Relaxed surfaces of ZrPb2 (P6222)

Miller indices refer to the conventional cell with roughly a = 5.7 Å, c = 7.9 Å. A slab's termination, or an adsorbate's site, needn't be the most stable one. Unless it was free, the lattice is the bulk crystal's, which may come from another functional.

A (10-10) slab (18 Pb and 9 Zr atoms), relaxed in r2SCAN with the first 9 atoms held:
27
Lattice="5.749 0 0 0 7.8751 0 0 0 29.086" pbc="T T F"
Zr 0 5.25 12.479
Pb 4.347 0 13.329
Pb 1.402 2.625 13.329
Pb 2.874 5.25 14.179
Zr 1.437 0 14.968
Zr 4.312 2.625 14.968
Pb 0 5.25 15.757
Pb 4.276 0 16.607
Pb 1.473 2.625 16.607
Zr 2.874 5.25 8.117
Pb 1.692 0.142 8.197
Pb 4.057 2.483 8.197
Pb 0 5.25 9.057
Zr 1.406 2.701 9.946
Zr 4.343 7.8 9.946
Pb 2.874 5.25 11.043
Pb 1.366 0.023 11.467
Pb 4.383 2.602 11.467
Zr 2.874 5.25 17.548
Pb 4.355 2.63 18.333
Pb 1.394 7.871 18.333
Pb 0 5.25 19.366
Zr 1.664 2.693 19.799
Zr 4.085 7.807 19.799
Pb 2.874 5.25 20.854
Pb 1.077 0.09 21.496
Pb 4.672 2.535 21.496

A (10-10) slab (36 Pb and 18 Zr atoms), relaxed in r2SCAN with the first 20 atoms held:
54
Lattice="5.749 0 0 0 15.7501 0 0 0 29.9363" pbc="T T F"
Zr 0 5.25 12.479
Zr 0 13.125 12.479
Pb 4.347 0 13.329
Pb 1.402 2.625 13.329
Pb 4.347 7.875 13.329
Pb 1.402 10.5 13.329
Pb 2.874 5.25 14.179
Pb 2.874 13.125 14.179
Zr 1.437 0 14.968
Zr 4.312 2.625 14.968
Zr 1.437 7.875 14.968
Zr 4.312 10.5 14.968
Pb 0 5.25 15.757
Pb 0 13.125 15.757
Pb 4.276 0 16.607
Pb 1.473 2.625 16.607
Pb 4.276 7.875 16.607
Pb 1.473 10.5 16.607
Zr 2.874 5.25 17.458
Zr 2.874 13.125 17.458
Zr 2.874 5.25 8.108
Pb 4.055 2.495 8.187
Pb 1.694 8.005 8.187
Pb 1.803 0.045 8.468
Pb 3.946 10.455 8.468
Pb 0 5.25 9.056
Pb 0 13.125 9.141
Zr 4.511 0.022 9.991
Zr 1.238 10.478 9.991
Zr 1.394 2.762 10.076
Zr 4.355 7.738 10.076
Pb 2.874 13.125 10.654
Pb 2.874 5.25 11.038
Pb 4.37 2.623 11.496
Pb 1.378 7.877 11.496
Pb 1.443 0.01 11.596
Pb 4.306 10.49 11.596
Pb 4.318 2.615 18.34
Pb 1.431 7.885 18.34
Pb 1.496 0.002 18.441
Pb 4.253 10.498 18.441
Pb 0 13.125 18.898
Pb 0 5.25 19.282
Zr 1.637 2.603 19.945
Zr 4.112 7.897 19.945
Zr 1.481 10.637 19.86
Zr 4.268 15.613 19.86
Pb 2.874 5.25 20.795
Pb 2.874 13.125 20.88
Pb 4.678 2.58 21.469
Pb 1.071 7.92 21.469
Pb 1.181 0.13 21.749
Pb 4.568 10.371 21.749
Zr 0 13.125 21.829

A (11-21) slab (24 Pb and 12 Zr atoms), relaxed in r2SCAN with the first 18 atoms held:
36
Lattice="9.7503 0 0 4.6657 8.5615 0 0 0 24.0676" pbc="T T F"
Pb 7.654 3.557 10.2
Zr 5.938 6.422 10.234
Pb 9.307 0.726 10.267
Pb 5.534 1.309 10.684
Pb 3.797 4.233 10.684
Zr 11.874 7.052 10.684
Zr 10.601 3.4 11.134
Pb 8.906 6.278 11.1
Pb 2.545 0.523 11.167
Zr 7.633 1.638 12.934
Pb 4.264 7.334 12.9
Pb 5.917 4.503 12.967
Zr 3.818 2.268 13.384
Pb 11.895 5.086 13.384
Pb 10.158 8.011 13.384
Pb 0.851 1.494 13.801
Zr 7.211 7.178 13.834
Pb 8.906 4.3 13.867
Pb 7.576 5.59 7.449
Pb 5.939 8.505 7.579
Pb 7.038 0.635 7.84
Zr 9.395 2.647 7.89
Pb 3.953 6.006 7.859
Pb 2.746 2.562 8.05
Zr 5.639 3.384 8.12
Pb 10.599 5.289 8.541
Zr 8.918 8.129 8.533
Pb 5.976 2.543 15.526
Zr 4.287 5.378 15.535
Zr 10.022 5.987 15.948
Pb 12.128 8.134 16.018
Pb 3.861 0.16 16.209
Zr 8.872 2.336 16.178
Pb 2.016 3.443 16.227
Pb 5.382 8.175 16.489
Pb 7.158 5.342 16.619

A (0001) slab (12 Pb and 6 Zr atoms), relaxed in r2SCAN:
18
Lattice="5.749 0 0 -2.8745 4.9788 0 0 0 28.1251" pbc="T T F"
Pb 4.638 0.829 7.325
Pb -1.054 4.029 7.328
Zr 1.971 2.436 7.796
Pb 1.344 0.71 10.081
Pb 1.265 4.123 10.093
Zr 4.112 2.399 10.175
Zr -0.145 4.89 12.748
Pb -0.157 1.612 12.754
Pb 2.695 3.163 12.757
Pb 4.093 0.743 15.374
Zr 1.294 2.399 15.383
Pb -1.551 4.026 15.377
Zr 4.139 2.352 17.956
Pb 1.334 4.004 18.038
Pb 1.293 0.799 18.05
Zr 3.101 0.479 20.335
Pb 0.093 2.042 20.803
Pb 3.042 3.593 20.807

A (20-21) slab (30 Pb and 15 Zr atoms), relaxed in r2SCAN with the first 15 atoms held:
45
Lattice="5.749 0 0 2.8745 16.5183 0 0 0 26.0769" pbc="T T F"
Pb 4.347 8.767 11.436
Pb 2.874 11.527 11.417
Zr 4.312 14.267 11.456
Zr 4.312 0.252 12.247
Pb 2.874 2.993 12.286
Pb 4.347 5.752 12.267
Zr 5.749 11.014 13.038
Pb 7.151 13.773 13.019
Pb 7.151 8.255 13.058
Pb 5.749 2.517 13.79
Zr 1.437 5.258 13.83
Pb 4.347 16.276 13.81
Zr 4.312 7.761 14.621
Pb 4.347 13.261 14.64
Pb 2.874 10.502 14.66
Pb 5.918 4.566 7.451
Pb 1.889 7.39 7.646
Zr 1.434 1.958 7.986
Pb 4.132 15.432 7.955
Pb 4.357 1.408 8.069
Pb 3.999 9.846 8.252
Zr 3.055 12.726 8.673
Pb 3.075 4.233 8.977
Zr 4.623 6.95 9.01
Pb 5.842 12.149 9.77
Pb 7.273 14.982 9.834
Zr 7.012 9.378 10.016
Zr 5.776 3.549 10.574
Pb 1.428 6.315 10.615
Pb 1.178 0.682 10.667
Pb 4.053 4.828 15.409
Zr 2.901 1.961 15.503
Pb 7.177 15.713 15.462
Zr 7.012 12.65 16.061
Pb 1.524 7.046 16.243
Pb 5.842 9.879 16.307
Pb 5.949 1.277 17.1
Zr 4.623 15.078 17.067
Zr 3.055 9.303 17.404
Pb 3.999 12.182 17.824
Pb 1.483 4.102 18.008
Zr 4.308 3.552 18.09
Pb 4.132 6.596 18.122
Pb 7.638 14.639 18.43
Pb 3.044 0.944 18.626

A (21-31) slab (36 Pb and 18 Zr atoms), relaxed in r2SCAN with the first 21 atoms held:
54
Lattice="9.7503 0 0 1.2759 12.6309 0 0 0 25.6388" pbc="T T F"
Pb 2.102 9.963 10.818
Pb 7.211 12.05 10.788
Pb 7.612 6.448 11.161
Pb 3.839 7.106 11.443
Zr 8.906 9.246 11.435
Zr 9.328 3.642 11.74
Zr 5.513 4.353 12.045
Pb 0.851 6.442 12.083
Pb 1.294 0.836 12.32
Pb 7.187 1.6 12.648
Pb 2.545 3.686 12.618
Pb 4.223 10.715 12.991
Zr 4.24 0.882 13.266
Pb 10.2 11.374 13.273
Zr 5.938 7.909 13.571
Zr 2.123 8.62 13.876
Pb 7.211 10.709 13.913
Pb 7.654 5.103 14.151
Pb 8.906 7.954 14.448
Pb 3.797 5.867 14.478
Pb 9.307 2.352 14.821
Pb 5.659 10.674 7.295
Pb 2.256 11.066 7.863
Zr 5.689 0.547 8.127
Pb 8.796 10.619 8.379
Zr 7.638 7.899 8.463
Zr 3.93 8.59 8.544
Pb 9.249 5.14 8.653
Pb 0.98 7.829 8.669
Pb 5.313 5.846 8.839
Pb 1.141 2.265 9.19
Pb 7.438 2.667 9.406
Zr 2.501 4.973 9.73
Zr 4.349 12.027 10.011
Zr 8.976 0.028 10.14
Pb 4.223 2.27 10.179
Pb 5.961 9.294 10.559
Pb 5.483 3.004 15.109
Zr 0.779 5.153 15.094
Zr 2.57 12.131 15.302
Zr 7.027 0.341 15.666
Pb 2.458 2.25 15.938
Pb 4.257 9.268 15.953
Pb 5.49 12.159 16.34
Pb 10.031 10.45 16.483
Zr 7.166 9.29 16.603
Pb 5.982 6.482 16.923
Zr 7.928 3.858 17.046
Pb 2.297 7.084 17.136
Zr 3.777 4.467 17.359
Pb 9.486 0.992 17.641
Pb 8.957 6.942 17.627
Pb 5.595 2.078 18.014
Pb 0.914 4.168 18.249
